Relaxed structures from a DFT study of the reaction O-H* + ZnMe2 → O-ZnMe* + CH4 (first ligand exchange) on hydroxylated wurtzite ZnO(0001), with 5.6 bridging OH per nm²

They can include metastable forms and reference structures, such as a clean host or a free molecule. Learned potentials proposed many of the starting structures, and made any amorphous part.

A slab (CH14O54Zn49), relaxed in r2SCAN+rVV10 with the first 54 atoms held:
118
Lattice="11.174 0 0 -5.587 9.677 0 0 0 27.5" pbc="T T F"
H 0.863 1.576 6
H 6.45 1.576 6
H 0.863 4.802 6
H 6.45 4.802 6
H 0.863 8.027 6
H 6.45 8.027 6
O 0.86 1.577 6.964
O 6.447 1.577 6.964
O 3.672 3.197 6.997
O 9.259 3.197 6.997
O 0.86 4.803 6.964
O 6.447 4.803 6.964
O -1.915 6.423 6.997
O 3.672 6.423 6.997
O 0.86 8.028 6.964
O 6.447 8.029 6.964
O -1.915 9.648 6.997
O 3.672 9.648 6.997
Zn 4.475 1.585 7.592
Zn 10.062 1.585 7.592
Zn 1.898 3.19 7.626
Zn 7.486 3.19 7.626
Zn -1.112 4.81 7.592
Zn 4.475 4.81 7.592
Zn -3.688 6.416 7.626
Zn 1.898 6.416 7.626
Zn -1.112 8.036 7.592
Zn 4.475 8.036 7.592
Zn -3.688 9.642 7.626
Zn 1.898 9.642 7.626
O 4.606 1.587 9.586
O 10.193 1.587 9.586
O 1.752 3.179 9.559
O 7.339 3.179 9.559
O -0.981 4.812 9.586
O 4.606 4.812 9.586
O 1.752 6.405 9.559
O 7.339 6.405 9.559
O -0.981 8.038 9.586
O 4.606 8.038 9.586
O -3.836 9.63 9.559
O 1.752 9.63 9.559
Zn 3.638 3.2 10.166
Zn 9.225 3.2 10.166
Zn -1.949 6.425 10.166
Zn 3.638 6.425 10.166
Zn -1.949 9.651 10.166
Zn 3.638 9.651 10.166
Zn 0.864 1.565 10.272
Zn 6.451 1.565 10.272
Zn 0.864 4.791 10.272
Zn 6.451 4.79 10.272
Zn 0.864 8.016 10.272
Zn 6.451 8.016 10.272
O 3.602 3.185 12.121
O 9.177 3.214 12.142
O -2.02 6.409 12.115
O 3.561 6.419 12.142
O -1.993 9.633 12.121
O 3.615 9.659 12.122
O 0.894 1.55 12.223
O 6.48 1.596 12.217
O 6.454 4.783 12.226
O 0.9 8.033 12.238
O 6.46 8.029 12.223
O 0.876 4.801 12.257
Zn 4.568 1.565 12.682
Zn 10.155 1.602 12.686
Zn -1.049 4.83 12.731
Zn 4.549 4.809 12.696
Zn -1.035 8.012 12.667
Zn 4.553 8.029 12.692
Zn 1.799 3.159 12.9
Zn 7.346 6.405 12.93
Zn 1.806 9.673 12.906
Zn 7.369 3.193 12.985
Zn 1.767 6.42 12.977
Zn -3.787 9.618 12.963
O 4.55 1.536 14.6
O 10.165 1.645 14.617
O 4.472 4.804 14.624
O -1.027 7.94 14.578
O 4.495 8.031 14.621
O -1.06 4.896 14.679
O 7.457 0.049 14.892
O 1.833 3.117 14.903
O 7.285 6.394 14.899
O 7.394 3.201 14.987
O -3.743 9.592 14.958
O 1.715 6.422 15.076
Zn 9.348 0.017 15.301
Zn 3.74 3.141 15.304
Zn -1.864 3.237 15.338
Zn -1.813 9.575 15.339
Zn 0.738 4.687 15.409
Zn 3.685 6.424 15.355
Zn -1.998 6.464 15.394
Zn 0.73 8.177 15.419
Zn 0.731 1.531 15.55
Zn 6.252 1.541 15.631
Zn 6.231 4.792 15.564
Zn 6.255 8.007 15.567
O 5.279 3.143 16.695
O -0.231 3.303 16.685
O 5.253 6.412 16.713
O -0.231 9.5 16.653
O 5.323 9.674 16.676
O -1.615 6.942 17.264
H 10.795 0.021 17.629
H 5.14 3.088 17.644
H -0.312 3.417 17.636
H 5.138 6.414 17.667
H -2.027 6.381 17.927
Zn -0.859 8.623 18.16
C -1.11 8.599 20.079
H -2.174 8.603 20.328
H -0.678 7.691 20.508
H -0.649 9.454 20.577

A slab (CH14O54Zn49), relaxed in r2SCAN+rVV10 with the first 54 atoms held:
118
Lattice="11.174 0 0 -5.587 9.677 0 0 0 27.5" pbc="T T F"
H 0.863 1.576 6
H 6.45 1.576 6
H 0.863 4.802 6
H 6.45 4.801 6
H 0.863 8.027 6
H 6.45 8.027 6
O 0.86 1.577 6.964
O 6.447 1.577 6.964
O 3.672 3.197 6.997
O 9.259 3.197 6.997
O 0.86 4.803 6.964
O 6.447 4.803 6.964
O -1.915 6.423 6.997
O 3.672 6.423 6.997
O 0.86 8.028 6.964
O 6.447 8.029 6.964
O -1.915 9.648 6.997
O 3.672 9.649 6.997
Zn 4.475 1.585 7.592
Zn 10.062 1.585 7.592
Zn 1.898 3.19 7.625
Zn 7.486 3.19 7.625
Zn -1.112 4.81 7.592
Zn 4.475 4.81 7.592
Zn -3.689 6.416 7.625
Zn 1.899 6.416 7.625
Zn -1.112 8.036 7.592
Zn 4.475 8.036 7.592
Zn -3.689 9.642 7.625
Zn 1.898 9.642 7.625
O 4.606 1.587 9.586
O 10.193 1.587 9.586
O 1.751 3.179 9.559
O 7.339 3.179 9.559
O -0.981 4.812 9.586
O 4.606 4.812 9.586
O 1.752 6.405 9.559
O 7.339 6.405 9.559
O -0.981 8.038 9.586
O 4.606 8.038 9.586
O -3.836 9.63 9.559
O 1.751 9.63 9.559
Zn 3.638 3.2 10.166
Zn 9.225 3.2 10.166
Zn -1.949 6.425 10.166
Zn 3.638 6.425 10.166
Zn -1.949 9.651 10.166
Zn 3.638 9.651 10.166
Zn 0.864 1.565 10.272
Zn 6.451 1.565 10.272
Zn 0.864 4.791 10.272
Zn 6.451 4.79 10.272
Zn 0.864 8.016 10.272
Zn 6.451 8.016 10.272
O 3.589 3.172 12.142
O 9.188 3.2 12.121
O -1.992 6.43 12.122
O 3.613 6.403 12.123
O 3.56 9.643 12.143
O -2.021 9.652 12.115
O 0.867 1.592 12.226
O 0.893 4.78 12.218
O 6.48 4.824 12.223
O 0.901 8.019 12.238
O 6.458 8.023 12.223
O 6.463 1.574 12.257
Zn 4.538 1.556 12.731
Zn 10.136 1.576 12.695
Zn -1.019 4.82 12.68
Zn 4.568 4.784 12.688
Zn 4.551 8.034 12.694
Zn -1.033 8.052 12.667
Zn 7.385 3.216 12.901
Zn 1.805 6.379 12.909
Zn -3.828 9.647 12.929
Zn 1.783 3.183 12.985
Zn 7.386 6.435 12.96
Zn 1.766 9.633 12.979
O 10.058 1.577 14.624
O 4.577 4.738 14.618
O -1.035 4.845 14.598
O 4.494 8.028 14.622
O -1.025 8.12 14.578
O 4.527 1.487 14.677
O 7.42 3.262 14.904
O 1.868 6.33 14.896
O -3.889 9.661 14.898
O 1.808 3.178 14.988
O 7.432 6.464 14.954
O 1.715 9.634 15.079
Zn 3.724 3.144 15.341
Zn -1.847 3.241 15.303
Zn 3.76 6.365 15.303
Zn -1.813 6.483 15.331
Zn 6.325 1.691 15.412
Zn 0.729 7.88 15.429
Zn -1.998 9.596 15.391
Zn 3.685 9.635 15.356
Zn 6.319 4.849 15.549
Zn 0.644 1.588 15.564
Zn 0.664 4.84 15.632
Zn 6.255 8.049 15.564
O 5.355 3.076 16.686
O -0.308 3.239 16.693
O 5.328 6.385 16.675
O -0.234 6.56 16.656
O 5.255 9.649 16.712
O -1.61 9.124 17.262
H 5.275 2.963 17.637
H -0.448 3.293 17.643
H 5.224 6.364 17.63
H 5.141 9.646 17.666
H 3.552 0.001 17.922
Zn -0.927 7.414 18.149
C -1.3 7.352 20.049
H -2.032 6.575 20.28
H -1.703 8.304 20.405
H -0.402 7.132 20.63
